Relaxed crystal structures

Pd7Al (Fm-3m), relaxed in r2SCAN:
{"group": "Fm-3m", "cell": {"a": 7.776}, "sites": [["Pd", "4a", 0, 0, 0], ["Pd", "24d", 0, 0.25, 0.25], ["Al", "4b", 0.5, 0.5, 0.5]]}

CaPd4Al (P4/mmm), relaxed in r2SCAN:
{"group": "P4/mmm", "cell": {"a": 4.122, "c": 11.392}, "sites": [["Pd", "2f", 0, 0.5, 0], ["Ca", "2g", 0, 0, 0.1738], ["Pd", "2h", 0.5, 0.5, 0.181], ["Pd", "4i", 0, 0.5, 0.366], ["Al", "1b", 0, 0, 0.5], ["Al", "1d", 0.5, 0.5, 0.5]]}

SrPd4Al (P4/mmm), relaxed in r2SCAN:
{"group": "P4/mmm", "cell": {"a": 4.193, "c": 11.685}, "sites": [["Pd", "2f", 0, 0.5, 0], ["Sr", "2g", 0, 0, 0.1767], ["Pd", "2h", 0.5, 0.5, 0.1853], ["Pd", "4i", 0, 0.5, 0.3723], ["Al", "1b", 0, 0, 0.5], ["Al", "1d", 0.5, 0.5, 0.5]]}

LaPd4Al (P4/mmm), relaxed in r2SCAN:
{"group": "P4/mmm", "cell": {"a": 4.219, "c": 11.566}, "sites": [["Pd", "2f", 0, 0.5, 0], ["La", "2g", 0, 0, 0.1783], ["Pd", "2h", 0.5, 0.5, 0.1838], ["Pd", "4i", 0, 0.5, 0.3703], ["Al", "1b", 0, 0, 0.5], ["Al", "1d", 0.5, 0.5, 0.5]]}

Ca4Pd16Al4B (P4/mmm), no spin, relaxed in r2SCAN:
{"group": "P4/mmm", "cell": {"a": 5.859, "c": 11.445}, "sites": [["B", "1a", 0, 0, 0], ["Pd", "4j", 0.2567, 0.2567, 0], ["Ca", "4i", 0, 0.5, 0.179], ["Pd", "2g", 0, 0, 0.1864], ["Pd", "2h", 0.5, 0.5, 0.1825], ["Pd", "8r", 0.2502, 0.2502, 0.3668], ["Al", "1b", 0, 0, 0.5], ["Al", "1d", 0.5, 0.5, 0.5], ["Al", "2e", 0, 0.5, 0.5]]}

Ca2Pd7Al (P4/mmm), relaxed in r2SCAN:
{"group": "P4/mmm", "cell": {"a": 4.109, "c": 19.564}, "sites": [["Pd", "2f", 0, 0.5, 0], ["Ca", "2g", 0, 0, 0.1043], ["Pd", "2h", 0.5, 0.5, 0.1035], ["Pd", "4i", 0, 0.5, 0.2081], ["Ca", "2g", 0, 0, 0.3098], ["Pd", "2h", 0.5, 0.5, 0.3131], ["Pd", "4i", 0, 0.5, 0.4216], ["Al", "1b", 0, 0, 0.5], ["Al", "1d", 0.5, 0.5, 0.5]]}

Ca2IrPd7Al2 (Pmmm), relaxed in r2SCAN:
{"group": "Pmmm", "cell": {"a": 4.129, "b": 4.082, "c": 11.424}, "sites": [["Ir", "1b", 0.5, 0, 0], ["Pd", "1e", 0, 0.5, 0], ["Ca", "2q", 0, 0, 0.1748], ["Pd", "2t", 0.5, 0.5, 0.1754], ["Pd", "2r", 0, 0.5, 0.3652], ["Pd", "2s", 0.5, 0, 0.3657], ["Al", "1c", 0, 0, 0.5], ["Al", "1h", 0.5, 0.5, 0.5]]}

Ca4La4IrPd31Al8 (Pmmm), relaxed in r2SCAN:
{"group": "Pmmm", "cell": {"a": 16.637, "b": 4.158, "c": 11.537}, "sites": [["Ir", "1a", 0, 0, 0], ["Pd", "1b", 0.5, 0, 0], ["Pd", "2i", 0.2458, 0, 0], ["Pd", "2k", 0.1204, 0.5, 0], ["Pd", "2k", 0.374, 0.5, 0], ["Ca", "4w", 0.1214, 0, 0.1756], ["La", "4w", 0.3704, 0, 0.1761], ["Pd", "2r", 0, 0.5, 0.1784], ["Pd", "2t", 0.5, 0.5, 0.1836], ["Pd", "4x", 0.2462, 0.5, 0.1813], ["Pd", "2q", 0, 0, 0.3667], ["Pd", "2s", 0.5, 0, 0.3697], ["Pd", "4w", 0.2465, 0, 0.3689], ["Pd", "4x", 0.1231, 0.5, 0.3669], ["Pd", "4x", 0.3733, 0.5, 0.3699], ["Al", "2j", 0.1222, 0, 0.5], ["Al", "2j", 0.3726, 0, 0.5], ["Al", "1g", 0, 0.5, 0.5], ["Al", "1h", 0.5, 0.5, 0.5], ["Al", "2l", 0.2469, 0.5, 0.5]]}

Ca4La6IrPd39Al10 (Pmmm), relaxed in r2SCAN:
{"group": "Pmmm", "cell": {"a": 20.842, "b": 4.172, "c": 11.55}, "sites": [["Ir", "1a", 0, 0, 0], ["Pd", "2i", 0.1958, 0, 0], ["Pd", "2i", 0.3988, 0, 0], ["Pd", "2k", 0.0959, 0.5, 0], ["Pd", "2k", 0.2982, 0.5, 0], ["Pd", "1f", 0.5, 0.5, 0], ["Ca", "4w", 0.0964, 0, 0.1755], ["La", "4w", 0.2947, 0, 0.1762], ["La", "2s", 0.5, 0, 0.1778], ["Pd", "2r", 0, 0.5, 0.1794], ["Pd", "4x", 0.1961, 0.5, 0.1813], ["Pd", "4x", 0.3985, 0.5, 0.1838], ["Pd", "2q", 0, 0, 0.3669], ["Pd", "4w", 0.1963, 0, 0.3689], ["Pd", "4w", 0.3984, 0, 0.37], ["Pd", "4x", 0.0981, 0.5, 0.3671], ["Pd", "4x", 0.2976, 0.5, 0.37], ["Pd", "2t", 0.5, 0.5, 0.3702], ["Al", "2j", 0.0973, 0, 0.5], ["Al", "2j", 0.2966, 0, 0.5], ["Al", "1d", 0.5, 0, 0.5], ["Al", "1g", 0, 0.5, 0.5], ["Al", "2l", 0.1967, 0.5, 0.5], ["Al", "2l", 0.3986, 0.5, 0.5]]}

Ca2IrPd7Al2 (Pmmm), relaxed in revTPSS:
{"group": "Pmmm", "cell": {"a": 4.114, "b": 4.051, "c": 11.319}, "sites": [["Ir", "1b", 0.5, 0, 0], ["Pd", "1e", 0, 0.5, 0], ["Ca", "2q", 0, 0, 0.1748], ["Pd", "2t", 0.5, 0.5, 0.1747], ["Pd", "2r", 0, 0.5, 0.3633], ["Pd", "2s", 0.5, 0, 0.3632], ["Al", "1c", 0, 0, 0.5], ["Al", "1h", 0.5, 0.5, 0.5]]}

Ca4La6IrPd39Al10 (Pmm2), relaxed in r2SCAN:
{"group": "Pmm2", "cell": {"a": 20.838, "b": 4.177, "c": 11.536}, "sites": [["Pd", "1a", 0, 0, 0], ["Pd", "2e", 0.1969, 0, -0.0003], ["Pd", "2e", 0.3989, 0, 0.0005], ["Pd", "2f", 0.0985, 0.5, -0.0001], ["Pd", "2f", 0.2984, 0.5, 0.0001], ["Pd", "1d", 0.5, 0.5, 0.0008], ["Ca", "2e", 0.0964, 0, 0.1743], ["Ca", "2e", 0.0965, 0, 0.8258], ["La", "2e", 0.2948, 0, 0.1758], ["La", "2e", 0.2956, 0, 0.8239], ["La", "1c", 0.5, 0, 0.1815], ["La", "1c", 0.5, 0, 0.8235], ["Pd", "1b", 0, 0.5, 0.1812], ["Pd", "1b", 0, 0.5, 0.8191], ["Pd", "2f", 0.1961, 0.5, 0.1821], ["Pd", "2f", 0.1966, 0.5, 0.8177], ["Pd", "2f", 0.3982, 0.5, 0.184], ["Pd", "2f", 0.3987, 0.5, 0.8175], ["Pd", "1a", 0, 0, 0.3674], ["Pd", "1a", 0, 0, 0.6331], ["Pd", "2e", 0.1964, 0, 0.3691], ["Pd", "2e", 0.1969, 0, 0.6315], ["Pd", "2e", 0.3975, 0, 0.368], ["Pd", "2e", 0.3993, 0, 0.63], ["Pd", "2f", 0.0985, 0.5, 0.3674], ["Pd", "2f", 0.0983, 0.5, 0.6332], ["Pd", "2f", 0.2978, 0.5, 0.3704], ["Pd", "2f", 0.2994, 0.5, 0.6292], ["Ir", "1d", 0.5, 0.5, 0.3727], ["Pd", "1d", 0.5, 0.5, 0.6324], ["Al", "2e", 0.0975, 0, 0.5003], ["Al", "2e", 0.2968, 0, 0.4999], ["Al", "1c", 0.5, 0, 0.4944], ["Al", "1b", 0, 0.5, 0.4999], ["Al", "2f", 0.1972, 0.5, 0.5009], ["Al", "2f", 0.4003, 0.5, 0.4975]]}

NaCaPd8Al2 (P4/nmm), relaxed in r2SCAN:
{"group": "P4/nmm", "origin": 2, "cell": {"a": 5.794, "c": 11.259}, "sites": [["Ca", "2c", 0.25, 0.25, 0.173], ["Na", "2c", 0.25, 0.25, 0.825], ["Pd", "4d", 0, 0, 0], ["Pd", "4f", 0.75, 0.25, 0.1802], ["Pd", "8j", -0.0026, -0.0026, 0.3635], ["Al", "2c", 0.25, 0.25, 0.4956], ["Al", "2b", 0.75, 0.25, 0.5]]}

CaPd4Al (Cmmm), relaxed in r2SCAN:
{"group": "Cmmm", "cell": {"a": 5.528, "b": 8.681, "c": 4.397}, "sites": [["Ca", "2a", 0, 0, 0], ["Pd", "4i", 0, 0.3403, 0], ["Al", "2c", 0.5, 0, 0.5], ["Pd", "4f", 0.25, 0.25, 0.5]]}

CaPd4Al (I4/mmm), relaxed in r2SCAN:
{"group": "I4/mmm", "cell": {"a": 4.131, "c": 22.726}, "sites": [["Pd", "4c", 0, 0.5, 0], ["Ca", "4e", 0, 0, 0.0869], ["Pd", "4e", 0, 0, 0.4101], ["Pd", "8g", 0, 0.5, 0.1831], ["Al", "4e", 0, 0, 0.2511]]}

CaPd4Al (P6/mmm), relaxed in r2SCAN:
{"group": "P6/mmm", "cell": {"a": 9.075, "c": 4.435}, "sites": [["Ca", "1a", 0, 0, 0], ["Ca", "2c", "1/3", "2/3", 0], ["Pd", "6j", 0.3394, 0, 0], ["Pd", "6m", 0.1798, 0.3596, 0.5], ["Al", "3g", 0.5, 0, 0.5]]}
